Relaxed structures from a DFT study of interstitial Si at the C core of the basal 90° Shockley partial in SiC (P63mc)

They can include metastable forms and reference structures, such as a clean host or a free molecule. Learned potentials proposed many of the starting structures, and made any amorphous part.

The defect in the perfect supercell (C448Si449), relaxed in r2SCAN:
897
Lattice="18.6574 -20.1532 -1.5388 18.6574 20.1532 1.5388 0 0 12.3107" pbc="T T T"
Si 31.929 -4.983 -0.063
Si 17.772 -17.635 0.008
C 17.771 -15.741 0.005
Si 15.993 -15.119 0.004
Si 21.325 -15.117 0.003
C 15.994 -13.23 0.003
C 21.323 -13.229 0.001
Si 14.217 -12.598 0.003
Si 19.546 -12.599 0.002
Si 24.875 -12.597 -0.001
C 14.218 -10.704 0.003
C 19.544 -10.704 0.001
C 24.872 -10.703 -0.003
Si 10.667 -10.079 0.004
Si 15.994 -10.08 0.002
Si 21.32 -10.079 -0.001
Si 26.648 -10.079 -0.006
C 10.67 -8.19 0.005
C 15.994 -8.191 0.001
C 21.318 -8.191 -0.002
C 26.643 -8.19 -0.009
Si 7.123 -7.559 0.007
Si 12.445 -7.559 0.003
Si 17.769 -7.559 0
Si 23.093 -7.559 -0.005
Si 28.418 -7.559 -0.013
C 7.131 -5.665 0.008
C 12.447 -5.664 0.003
C 17.768 -5.664 -0.001
C 23.09 -5.664 -0.006
C 28.404 -5.663 -0.011
Si 5.36 -5.041 0.013
Si 10.673 -5.04 0.005
Si 15.994 -5.04 0.001
Si 21.315 -5.04 -0.004
Si 26.633 -5.038 -0.008
C 5.351 -3.152 0.012
C 10.67 -3.151 0.005
C 15.993 -3.151 0.001
C 21.315 -3.151 -0.003
C 26.636 -3.149 -0.006
C 31.934 -3.104 0.037
Si 3.575 -2.52 0.017
Si 8.895 -2.519 0.007
Si 14.218 -2.519 0.002
Si 19.541 -2.519 -0.001
Si 24.863 -2.518 -0.004
Si 30.169 -2.499 0.004
C 3.563 -0.625 0.012
C 8.891 -0.624 0.006
C 14.217 -0.624 0.002
C 19.542 -0.624 0
C 24.867 -0.624 -0.002
C 30.188 -0.61 -0.004
C 35.55 -0.639 0.017
Si 0.008 -0.005 0.015
Si 5.34 -0.001 0.009
Si 10.667 0 0.004
Si 15.993 0.001 0.001
Si 21.318 0 -0.001
C 18.663 -18.26 1.549
Si 20.44 -17.632 1.546
C 15.105 -15.741 1.543
C 20.437 -15.739 1.543
Si 18.659 -15.117 1.543
C 13.329 -13.229 1.542
C 18.658 -13.229 1.541
C 23.988 -13.228 1.539
Si 16.881 -12.599 1.542
Si 22.211 -12.598 1.54
C 11.554 -10.703 1.543
C 16.881 -10.704 1.541
C 22.208 -10.703 1.538
Si 13.331 -10.079 1.542
Si 18.656 -10.08 1.54
Si 23.984 -10.079 1.536
C 8.008 -8.19 1.546
C 13.332 -8.19 1.542
C 18.655 -8.191 1.538
C 23.981 -8.19 1.534
C 29.317 -8.186 1.523
Si 9.784 -7.559 1.544
Si 15.107 -7.559 1.54
Si 20.43 -7.559 1.536
Si 25.756 -7.558 1.53
C 9.788 -5.664 1.545
C 15.108 -5.664 1.54
C 20.428 -5.664 1.535
C 25.748 -5.664 1.529
C 31.088 -5.653 1.503
Si 8.015 -5.04 1.548
Si 13.333 -5.04 1.542
Si 18.654 -5.04 1.537
Si 23.975 -5.039 1.533
Si 29.304 -5.035 1.521
C 8.01 -3.151 1.547
C 13.332 -3.15 1.541
C 18.654 -3.151 1.538
C 23.976 -3.15 1.534
C 29.294 -3.148 1.535
Si 11.557 -2.519 1.543
Si 16.879 -2.519 1.539
Si 22.202 -2.519 1.536
Si 27.523 -2.519 1.535
C 6.228 -0.624 1.548
C 11.555 -0.624 1.542
C 16.88 -0.624 1.539
C 22.205 -0.624 1.538
C 27.531 -0.623 1.537
C 32.871 -0.608 1.541
Si 8.004 0 1.545
Si 13.33 0.001 1.541
Si 18.655 0 1.538
Si 23.981 0 1.537
Si 29.308 0.004 1.538
Si 34.656 -0.001 1.548
C 2.673 1.891 1.547
C 8.001 1.888 1.542
C 13.329 1.89 1.539
C 18.657 1.889 1.538
C 23.985 1.888 1.538
C 29.314 1.892 1.541
C 34.652 1.888 1.546
Si 4.449 2.52 1.544
Si 9.777 2.52 1.541
Si 15.105 2.521 1.538
Si 20.434 2.519 1.538
Si 25.762 2.519 1.539
Si 31.094 2.519 1.541
C 4.446 4.414 1.541
C 9.775 4.414 1.538
C 15.106 4.416 1.537
C 20.435 4.414 1.539
C 25.765 4.414 1.54
C 31.096 4.413 1.542
Si 7.998 5.037 1.539
Si 13.329 5.041 1.536
Si 18.659 5.038 1.539
Si 23.99 5.037 1.54
Si 29.32 5.037 1.541
C 7.995 6.925 1.537
C 13.329 6.931 1.534
C 18.661 6.928 1.539
C 23.993 6.925 1.542
C 29.322 6.926 1.542
Si 11.551 7.559 1.534
Si 16.884 7.561 1.534
Si 22.217 7.555 1.542
Si 27.546 7.556 1.542
C 22.221 9.449 1.544
C 11.55 9.454 1.529
C 16.888 9.46 1.53
C 27.548 9.451 1.544
Si 13.328 10.08 1.527
Si 18.674 10.068 1.546
Si 23.998 10.073 1.545
C 13.329 11.974 1.517
C 24.004 11.962 1.548
Si 15.114 12.583 1.516
C 15.102 14.49 1.534
Si 6.235 -2.519 1.551
Si 32.858 -2.494 1.557
C 0.905 -0.613 1.562
Si 2.679 0.004 1.553
C 18.687 11.951 1.556
Si 20.476 12.581 1.557
C 20.573 14.47 1.588
C 18.758 17.025 1.577
Si 16.928 17.602 1.611
Si 18.861 15.115 1.654
Si 31.988 -5.033 3.041
Si 17.771 -17.634 3.086
C 17.77 -15.74 3.083
Si 15.993 -15.118 3.082
Si 21.325 -15.117 3.081
C 15.993 -13.229 3.081
C 21.323 -13.229 3.079
Si 14.217 -12.598 3.081
Si 19.546 -12.598 3.08
Si 24.876 -12.597 3.076
C 14.218 -10.703 3.081
C 19.544 -10.704 3.078
C 24.874 -10.702 3.074
Si 10.668 -10.079 3.082
Si 15.993 -10.08 3.08
Si 21.32 -10.08 3.077
Si 26.65 -10.077 3.071
C 10.67 -8.19 3.083
C 15.994 -8.191 3.079
C 21.317 -8.191 3.075
C 26.647 -8.189 3.067
Si 7.125 -7.56 3.088
Si 12.446 -7.559 3.081
Si 17.769 -7.559 3.077
Si 23.091 -7.559 3.072
Si 28.424 -7.556 3.062
C 7.136 -5.665 3.093
C 12.448 -5.664 3.081
C 17.768 -5.664 3.077
C 23.086 -5.665 3.069
C 28.415 -5.663 3.057
Si 5.367 -5.039 3.101
Si 10.674 -5.039 3.083
Si 15.994 -5.04 3.078
Si 21.313 -5.04 3.073
Si 26.638 -5.039 3.065
C 5.356 -3.15 3.096
C 10.671 -3.15 3.083
C 15.993 -3.151 3.078
C 21.314 -3.151 3.074
C 26.636 -3.151 3.072
C 31.974 -3.147 3.076
Si 3.582 -2.517 3.102
Si 8.896 -2.519 3.085
Si 14.218 -2.519 3.08
Si 19.54 -2.519 3.076
Si 24.863 -2.519 3.073
Si 30.195 -2.519 3.07
C 3.568 -0.623 3.093
C 8.892 -0.624 3.084
C 14.217 -0.624 3.079
C 19.542 -0.624 3.077
C 24.868 -0.624 3.075
C 30.202 -0.623 3.074
C 35.55 -0.611 3.095
Si 0.011 0.009 3.096
Si 5.342 0.001 3.088
Si 10.667 0.001 3.081
Si 15.993 0.001 3.078
Si 21.318 0 3.076
Si 26.645 0 3.075
Si 31.981 0.004 3.079
C 5.337 1.889 3.084
C 10.666 1.889 3.079
C 15.993 1.89 3.077
C 21.321 1.888 3.077
C 26.65 1.889 3.077
C 31.982 1.891 3.081
Si 7.113 2.52 3.081
Si 12.442 2.521 3.078
Si 17.769 2.52 3.077
Si 23.098 2.519 3.077
Si 28.427 2.52 3.079
Si 33.761 2.518 3.083
C 7.11 4.414 3.079
C 12.441 4.416 3.075
C 17.77 4.415 3.077
C 23.101 4.413 3.079
C 28.43 4.414 3.08
Si 5.333 5.037 3.08
Si 10.664 5.039 3.076
Si 15.994 5.04 3.076
Si 21.325 5.036 3.079
Si 26.654 5.037 3.079
Si 31.985 5.036 3.081
C 10.663 6.928 3.073
C 15.995 6.93 3.074
C 21.328 6.924 3.08
C 26.657 6.926 3.081
Si 8.885 7.558 3.074
Si 14.218 7.562 3.072
Si 19.552 7.553 3.08
Si 24.881 7.555 3.081
Si 30.21 7.556 3.081
C 19.558 9.445 3.084
C 24.885 9.45 3.084
C 8.883 9.453 3.071
C 14.22 9.458 3.067
Si 10.661 10.079 3.068
Si 15.999 10.08 3.07
Si 21.337 10.068 3.088
Si 26.662 10.074 3.083
C 16.005 11.973 3.063
C 21.347 11.954 3.097
Si 12.437 12.608 3.057
Si 17.799 12.584 3.097
Si 23.125 12.591 3.093
C 17.849 14.465 3.137
C 23.156 14.486 3.106
Si 21.4 15.114 3.126
Si 16.068 15.171 3.088
C 21.364 17.002 3.108
C 15.98 17.05 3.14
Si 19.596 17.652 3.116
C 18.66 -18.267 4.625
Si 20.437 -17.636 4.624
C 15.104 -15.742 4.622
C 20.436 -15.741 4.62
Si 18.658 -15.118 4.621
C 13.329 -13.229 4.62
C 18.658 -13.229 4.619
C 23.988 -13.228 4.616
Si 16.881 -12.599 4.62
Si 22.21 -12.598 4.617
C 11.555 -10.703 4.62
C 16.881 -10.704 4.619
C 22.208 -10.704 4.615
Si 13.331 -10.079 4.62
Si 18.656 -10.08 4.617
Si 23.983 -10.079 4.612
C 8.01 -8.191 4.625
C 13.332 -8.191 4.62
C 18.655 -8.191 4.616
C 23.979 -8.191 4.61
C 29.313 -8.188 4.601
Si 9.785 -7.559 4.623
Si 15.107 -7.559 4.618
Si 20.43 -7.559 4.614
Si 25.753 -7.559 4.605
C 9.791 -5.664 4.624
C 15.108 -5.664 4.618
C 20.428 -5.664 4.613
C 25.741 -5.665 4.598
C 31.086 -5.662 4.574
Si 8.019 -5.039 4.627
Si 13.334 -5.04 4.619
Si 18.654 -5.04 4.615
Si 23.971 -5.04 4.606
Si 29.303 -5.039 4.591
C 13.332 -3.15 4.619
C 18.654 -3.151 4.615
C 23.972 -3.151 4.61
C 29.303 -3.151 4.605
C 8.013 -3.15 4.626
Si 6.239 -2.517 4.63
Si 11.558 -2.519 4.621
Si 16.879 -2.519 4.617
Si 22.2 -2.519 4.613
Si 27.527 -2.519 4.608
Si 32.87 -2.52 4.61
C 0.899 -0.623 4.634
C 6.231 -0.623 4.627
C 11.555 -0.624 4.62
C 16.879 -0.624 4.617
C 22.204 -0.624 4.614
C 27.534 -0.624 4.613
C 32.873 -0.624 4.616
Si 2.676 0.001 4.63
Si 8.005 0.001 4.623
Si 13.33 0.001 4.618
Si 18.655 0 4.616
Si 23.98 0 4.614
Si 29.312 -0.001 4.613
Si 34.651 0.002 4.627
C 2.671 1.889 4.625
C 8.002 1.889 4.62
C 13.33 1.89 4.617
C 18.657 1.889 4.616
C 23.985 1.888 4.615
C 29.316 1.888 4.617
C 34.65 1.889 4.625
Si 4.447 2.519 4.622
Si 9.778 2.521 4.618
Si 15.106 2.521 4.616
Si 20.434 2.519 4.616
Si 25.762 2.52 4.616
Si 31.093 2.52 4.619
C 4.445 4.413 4.619
C 9.776 4.415 4.615
C 15.106 4.416 4.614
C 20.436 4.413 4.617
C 25.765 4.414 4.618
C 31.096 4.414 4.62
Si 7.998 5.038 4.616
Si 13.329 5.04 4.614
Si 18.659 5.037 4.617
Si 23.99 5.036 4.618
Si 29.32 5.037 4.619
C 7.997 6.927 4.614
C 13.329 6.929 4.611
C 18.661 6.925 4.618
C 23.993 6.924 4.62
C 29.322 6.926 4.619
Si 11.551 7.56 4.611
Si 16.884 7.558 4.613
Si 22.217 7.553 4.621
Si 27.546 7.556 4.62
C 22.222 9.447 4.625
C 11.552 9.456 4.607
C 16.888 9.453 4.61
C 27.549 9.45 4.621
Si 13.329 10.082 4.605
Si 18.67 10.067 4.624
Si 23.999 10.072 4.625
C 13.33 11.972 4.596
C 18.676 11.95 4.633
C 24.006 11.96 4.63
Si 15.111 12.607 4.601
Si 20.454 12.591 4.632
C 15.118 14.5 4.59
C 20.473 14.488 4.643
C 18.676 17.008 4.639
Si 18.698 15.114 4.662
Si 16.892 17.654 4.651
Si 26.647 -10.08 6.148
C 26.64 -8.192 6.143
Si 23.092 -7.559 6.149
Si 28.413 -7.56 6.135
C 23.087 -5.664 6.147
C 28.386 -5.666 6.114
Si 26.621 -5.039 6.132
Si 31.965 -5.041 6.11
C 26.629 -3.15 6.142
C 31.972 -3.153 6.137
Si 24.859 -2.518 6.147
Si 30.191 -2.52 6.144
Si 14.217 7.559 6.149
C 8.882 9.452 6.149
C 14.218 9.454 6.144
Si 10.659 10.077 6.146
Si 15.997 10.077 6.146
C 15.998 11.965 6.141
Si 12.434 12.598 6.132
Si 15.996 15.117 6.139
Si 17.77 -17.637 6.163
C 17.77 -15.743 6.16
Si 15.993 -15.12 6.161
Si 21.324 -15.118 6.159
C 15.993 -13.231 6.159
C 21.323 -13.23 6.157
Si 14.217 -12.599 6.159
Si 19.546 -12.599 6.158
Si 24.875 -12.598 6.154
C 14.218 -10.704 6.158
C 19.544 -10.704 6.156
C 24.872 -10.704 6.151
Si 10.668 -10.079 6.16
Si 15.994 -10.08 6.158
Si 21.32 -10.08 6.154
C 10.671 -8.191 6.161
C 15.994 -8.191 6.157
C 21.317 -8.191 6.152
Si 7.123 -7.559 6.163
Si 12.446 -7.559 6.159
Si 17.769 -7.559 6.155
C 7.129 -5.664 6.163
C 12.449 -5.664 6.159
C 17.769 -5.664 6.155
Si 5.356 -5.039 6.167
Si 10.675 -5.039 6.161
Si 15.994 -5.04 6.156
Si 21.314 -5.04 6.151
C 10.673 -3.15 6.161
C 15.993 -3.151 6.156
C 21.314 -3.151 6.152
C 5.348 -3.15 6.167
Si 3.571 -2.517 6.17
Si 8.898 -2.518 6.163
Si 14.219 -2.519 6.158
Si 19.54 -2.519 6.154
C 3.565 -0.624 6.168
C 8.893 -0.623 6.162
C 14.217 -0.624 6.157
C 19.542 -0.624 6.155
C 24.867 -0.623 6.151
C 30.201 -0.625 6.153
C 35.541 -0.627 6.166
Si 0.005 -0.002 6.168
Si 5.341 0 6.165
Si 10.668 0.001 6.159
Si 15.993 0 6.156
Si 21.318 0 6.154
Si 26.644 0.001 6.15
Si 31.98 0 6.153
C 5.336 1.888 6.161
C 10.666 1.889 6.157
C 15.993 1.889 6.155
C 21.321 1.888 6.155
C 26.649 1.889 6.154
C 31.982 1.888 6.157
Si 7.112 2.519 6.159
Si 12.442 2.521 6.155
Si 17.769 2.519 6.155
Si 23.098 2.519 6.155
Si 28.427 2.52 6.154
Si 33.76 2.517 6.162
C 7.11 4.414 6.155
C 12.441 4.416 6.153
C 17.77 4.414 6.155
C 23.101 4.413 6.156
C 28.43 4.414 6.157
Si 5.332 5.037 6.157
Si 10.664 5.039 6.153
Si 15.994 5.039 6.154
Si 21.325 5.035 6.157
Si 26.654 5.037 6.157
Si 31.985 5.036 6.159
C 10.662 6.928 6.15
C 15.994 6.927 6.152
C 21.328 6.923 6.158
C 26.658 6.925 6.158
Si 8.884 7.557 6.152
Si 19.552 7.553 6.158
Si 24.882 7.555 6.159
Si 30.211 7.556 6.158
C 19.556 9.446 6.161
C 24.886 9.449 6.162
Si 21.334 10.071 6.163
Si 26.663 10.073 6.161
C 21.338 11.96 6.169
Si 17.778 12.593 6.162
Si 23.116 12.593 6.167
C 17.779 14.49 6.178
C 23.124 14.489 6.173
Si 21.349 15.115 6.179
C 15.996 17.005 6.169
C 21.34 17.004 6.175
Si 19.561 17.636 6.177
C 30.992 -5.682 7.591
Si 29.246 -5.038 7.645
C 18.658 -18.27 7.702
Si 20.436 -17.638 7.701
C 15.104 -15.745 7.699
C 20.435 -15.743 7.698
Si 18.658 -15.12 7.699
C 13.329 -13.23 7.697
C 18.658 -13.231 7.697
C 23.988 -13.229 7.693
Si 16.881 -12.599 7.697
Si 22.21 -12.598 7.695
C 11.555 -10.703 7.698
C 16.881 -10.704 7.696
C 22.208 -10.704 7.693
Si 13.331 -10.08 7.697
Si 18.657 -10.08 7.695
Si 23.983 -10.08 7.69
C 8.009 -8.191 7.7
C 13.332 -8.191 7.697
C 18.656 -8.191 7.694
C 23.979 -8.191 7.688
C 29.297 -8.198 7.677
Si 9.784 -7.559 7.699
Si 15.107 -7.559 7.696
Si 20.431 -7.559 7.692
Si 25.753 -7.559 7.683
C 9.788 -5.664 7.699
C 15.108 -5.664 7.696
C 20.429 -5.664 7.691
C 25.744 -5.664 7.678
Si 8.015 -5.039 7.701
Si 13.334 -5.04 7.697
Si 18.655 -5.04 7.693
Si 23.972 -5.039 7.685
C 8.011 -3.15 7.701
C 13.333 -3.15 7.697
C 18.654 -3.151 7.693
C 23.974 -3.15 7.688
C 29.278 -3.15 7.671
Si 6.236 -2.518 7.703
Si 11.558 -2.519 7.699
Si 16.88 -2.519 7.695
Si 22.201 -2.519 7.691
Si 27.512 -2.516 7.68
Si 32.848 -2.511 7.674
C 0.896 -0.628 7.707
C 6.229 -0.624 7.703
C 11.555 -0.623 7.698
C 16.88 -0.624 7.695
C 22.204 -0.624 7.692
C 27.528 -0.622 7.688
C 32.869 -0.622 7.692
Si 2.674 -0.002 7.705
Si 8.004 0 7.7
Si 13.33 0.001 7.696
Si 18.655 0 7.694
Si 23.98 0 7.691
Si 29.306 0.004 7.688
Si 34.648 -0.005 7.702
C 2.669 1.886 7.702
C 8.001 1.889 7.697
C 13.329 1.89 7.694
C 18.657 1.888 7.694
C 23.985 1.888 7.693
C 29.313 1.891 7.692
C 34.65 1.884 7.702
Si 4.446 2.518 7.7
Si 9.777 2.52 7.695
Si 15.106 2.521 7.694
Si 20.434 2.519 7.694
Si 25.762 2.52 7.693
Si 31.093 2.518 7.696
C 4.444 4.412 7.696
C 9.775 4.414 7.692
C 15.106 4.415 7.693
C 20.436 4.413 7.695
C 25.765 4.414 7.695
C 31.096 4.412 7.697
Si 7.998 5.037 7.694
Si 13.329 5.039 7.692
Si 18.659 5.036 7.694
Si 23.99 5.036 7.695
Si 29.32 5.037 7.696
C 7.995 6.925 7.691
C 13.328 6.927 7.689
C 18.66 6.924 7.695
C 23.993 6.924 7.697
C 29.322 6.925 7.697
Si 11.55 7.557 7.689
Si 16.884 7.556 7.69
Si 22.217 7.554 7.697
Si 27.546 7.555 7.697
C 16.886 9.45 7.686
C 22.222 9.448 7.699
C 27.549 9.45 7.699
C 11.548 9.452 7.685
Si 13.326 10.075 7.682
Si 18.665 10.073 7.696
Si 23.999 10.073 7.7
C 13.322 11.963 7.674
C 18.666 11.963 7.702
C 24.004 11.961 7.703
Si 15.101 12.594 7.675
Si 20.446 12.593 7.705
C 15.094 14.489 7.656
C 20.446 14.489 7.712
Si 18.664 15.113 7.717
C 18.665 17.001 7.713
Si 16.884 17.631 7.704
Si 31.789 -5.037 9.107
Si 17.768 -17.643 9.242
C 17.769 -15.746 9.238
Si 15.993 -15.12 9.237
Si 21.324 -15.118 9.236
C 15.994 -13.231 9.236
C 21.323 -13.23 9.234
Si 14.218 -12.599 9.236
Si 19.546 -12.599 9.235
Si 24.875 -12.598 9.231
C 14.218 -10.704 9.236
C 19.544 -10.704 9.234
C 24.871 -10.704 9.229
Si 10.668 -10.079 9.237
Si 15.994 -10.08 9.235
Si 21.32 -10.08 9.232
Si 26.646 -10.081 9.227
C 10.67 -8.191 9.238
C 15.994 -8.191 9.235
C 21.318 -8.191 9.23
C 26.639 -8.193 9.223
Si 7.123 -7.559 9.239
Si 12.445 -7.559 9.236
Si 17.769 -7.559 9.233
Si 23.093 -7.559 9.228
Si 28.412 -7.562 9.218
C 7.13 -5.665 9.238
C 12.447 -5.664 9.236
C 17.769 -5.664 9.232
C 23.09 -5.664 9.226
C 28.394 -5.664 9.205
Si 5.358 -5.04 9.239
Si 10.673 -5.039 9.238
Si 15.994 -5.04 9.234
Si 21.315 -5.04 9.229
Si 26.625 -5.038 9.217
C 5.351 -3.151 9.241
C 10.671 -3.15 9.238
C 15.993 -3.151 9.234
C 21.315 -3.151 9.23
C 26.633 -3.148 9.224
C 31.907 -3.127 9.163
Si 3.575 -2.521 9.243
Si 8.896 -2.519 9.24
Si 14.219 -2.519 9.236
Si 19.541 -2.519 9.232
Si 24.861 -2.518 9.227
Si 30.155 -2.5 9.206
C 3.564 -0.626 9.243
C 8.892 -0.624 9.239
C 14.217 -0.624 9.235
C 19.542 -0.624 9.232
C 24.866 -0.623 9.23
C 30.185 -0.612 9.229
C 35.539 -0.639 9.243
Si 0.005 -0.005 9.245
Si 5.34 -0.001 9.241
Si 10.667 0 9.237
Si 15.993 0 9.234
Si 21.318 0 9.232
Si 26.642 0.002 9.229
Si 31.974 -0.005 9.234
C 5.336 1.887 9.238
C 10.666 1.889 9.235
C 15.993 1.889 9.233
C 21.321 1.888 9.233
C 26.649 1.89 9.232
C 31.98 1.885 9.235
Si 7.112 2.519 9.236
Si 12.441 2.521 9.233
Si 17.77 2.519 9.233
Si 23.098 2.519 9.233
Si 28.426 2.522 9.232
Si 33.76 2.511 9.241
C 7.11 4.413 9.233
C 12.441 4.415 9.231
C 17.77 4.414 9.233
C 23.101 4.413 9.234
C 28.43 4.415 9.234
Si 5.332 5.036 9.234
Si 10.663 5.037 9.231
Si 15.994 5.039 9.232
Si 21.325 5.036 9.234
Si 26.654 5.037 9.234
Si 31.985 5.034 9.236
C 10.661 6.925 9.228
C 15.994 6.928 9.23
C 21.327 6.924 9.235
C 26.657 6.925 9.236
Si 8.882 7.554 9.229
Si 14.216 7.557 9.227
Si 19.551 7.554 9.233
Si 24.882 7.555 9.236
Si 30.211 7.555 9.236
C 8.877 9.447 9.226
C 19.556 9.447 9.233
C 24.885 9.449 9.238
C 14.215 9.451 9.223
Si 10.652 10.069 9.223
Si 15.995 10.07 9.221
Si 21.334 10.072 9.236
Si 26.662 10.074 9.238
C 15.993 11.955 9.215
C 21.339 11.96 9.239
Si 12.41 12.583 9.2
Si 17.772 12.589 9.241
Si 23.117 12.593 9.239
C 23.127 14.488 9.239
Si 15.978 15.111 9.19
Si 21.354 15.113 9.24
C 15.981 16.996 9.238
C 21.34 17.002 9.245
Si 19.562 17.631 9.246
C 17.763 14.487 9.263
C 14.937 14.426 10.565
C 31.009 -5.687 10.723
Si 15.078 12.573 10.733
C 18.662 -18.268 10.781
Si 20.438 -17.636 10.779
C 15.105 -15.744 10.776
C 20.437 -15.741 10.776
Si 18.659 -15.119 10.776
C 13.329 -13.23 10.775
C 18.658 -13.23 10.774
C 23.988 -13.228 10.771
Si 16.882 -12.599 10.774
Si 22.211 -12.598 10.772
C 11.554 -10.703 10.776
C 16.881 -10.704 10.774
C 22.208 -10.703 10.771
Si 13.331 -10.08 10.775
Si 18.657 -10.08 10.773
Si 23.984 -10.079 10.769
C 8.008 -8.19 10.778
C 13.332 -8.191 10.775
C 18.656 -8.191 10.771
C 23.98 -8.191 10.767
C 29.298 -8.202 10.758
Si 9.784 -7.559 10.777
Si 15.107 -7.559 10.774
Si 20.431 -7.559 10.77
Si 25.755 -7.559 10.763
C 9.787 -5.664 10.777
C 15.108 -5.664 10.773
C 20.43 -5.664 10.769
C 25.749 -5.664 10.762
Si 8.014 -5.04 10.778
Si 13.333 -5.04 10.775
Si 18.655 -5.04 10.771
Si 23.975 -5.039 10.765
Si 29.262 -5.038 10.751
C 8.01 -3.151 10.779
C 13.332 -3.15 10.775
C 18.654 -3.151 10.771
C 23.976 -3.15 10.767
C 29.293 -3.145 10.762
Si 32.789 -2.552 10.765
Si 6.234 -2.52 10.781
Si 11.557 -2.519 10.776
Si 16.88 -2.519 10.773
Si 22.202 -2.519 10.769
Si 27.519 -2.515 10.765
C 0.9 -0.622 10.782
C 6.228 -0.625 10.78
C 11.555 -0.624 10.775
C 16.88 -0.624 10.772
C 22.205 -0.624 10.77
C 27.527 -0.621 10.768
C 32.858 -0.639 10.77
Si 2.676 0 10.782
Si 8.003 0 10.778
Si 13.33 0.001 10.774
Si 18.656 0 10.772
Si 23.981 0 10.77
Si 29.302 0.01 10.769
Si 34.644 -0.024 10.787
C 2.671 1.887 10.779
C 8.001 1.888 10.775
C 13.329 1.89 10.772
C 18.657 1.889 10.772
C 23.985 1.888 10.771
C 29.312 1.895 10.772
C 34.649 1.873 10.78
Si 4.447 2.518 10.777
Si 9.777 2.519 10.773
Si 15.105 2.521 10.772
Si 20.434 2.519 10.772
Si 25.762 2.52 10.771
Si 31.093 2.519 10.774
C 4.445 4.412 10.774
C 9.775 4.414 10.771
C 15.105 4.416 10.771
C 20.436 4.414 10.773
C 25.766 4.414 10.773
C 31.096 4.413 10.774
Si 7.997 5.036 10.771
Si 13.329 5.039 10.77
Si 18.659 5.038 10.772
Si 23.99 5.037 10.773
Si 29.319 5.037 10.774
C 7.995 6.923 10.769
C 13.328 6.928 10.768
C 18.661 6.926 10.772
C 23.992 6.925 10.775
C 29.322 6.925 10.775
Si 11.547 7.554 10.767
Si 16.884 7.558 10.769
Si 22.217 7.555 10.774
Si 27.546 7.556 10.775
C 11.542 9.445 10.763
C 22.221 9.449 10.775
C 16.887 9.454 10.764
C 27.549 9.45 10.777
Si 13.316 10.069 10.759
Si 18.67 10.068 10.77
Si 23.998 10.073 10.777
C 13.303 11.952 10.75
C 18.677 11.953 10.771
C 24.003 11.962 10.778
Si 20.456 12.592 10.777
C 20.481 14.487 10.774
Si 18.712 15.111 10.774
C 18.675 16.996 10.792
Si 16.897 17.627 10.757
Si 14.912 15.367 12.069
Si 26.644 0.001 12.309
Si 31.976 -0.001 12.309
C 5.336 1.888 12.316
C 10.665 1.889 12.312
C 15.993 1.89 12.31
C 21.321 1.888 12.31
C 26.649 1.89 12.311
C 31.981 1.888 12.312
Si 7.112 2.519 12.314
Si 12.441 2.521 12.311
Si 17.77 2.52 12.31
Si 23.098 2.519 12.31
Si 28.427 2.522 12.312
Si 33.761 2.513 12.316
C 7.11 4.413 12.311
C 12.441 4.416 12.309
C 17.77 4.415 12.311
C 23.101 4.413 12.312
C 28.43 4.415 12.313
Si 5.333 5.037 12.312
Si 10.663 5.037 12.31
Si 15.994 5.04 12.309
Si 21.325 5.037 12.312
Si 26.654 5.037 12.312
Si 31.985 5.035 12.313
C 10.661 6.926 12.307
C 15.995 6.93 12.307
C 21.328 6.925 12.313
C 26.657 6.926 12.314
Si 8.882 7.554 12.307
Si 14.218 7.562 12.305
Si 19.552 7.555 12.311
Si 24.881 7.556 12.314
Si 30.21 7.555 12.314
C 8.876 9.446 12.305
C 19.556 9.449 12.312
C 14.22 9.46 12.299
C 24.884 9.45 12.316
Si 10.651 10.068 12.301
Si 16 10.086 12.298
Si 21.335 10.071 12.315
Si 26.661 10.074 12.316
C 16.008 11.995 12.284
C 21.343 11.96 12.317
Si 12.409 12.584 12.288
Si 17.817 12.572 12.319
Si 23.121 12.593 12.318
C 23.139 14.487 12.317
Si 21.373 15.111 12.319
C 15.997 17.028 12.308
C 21.353 16.999 12.32
Si 19.583 17.642 12.33
C 18.036 14.425 12.359
Si 16.742 15.368 13.125
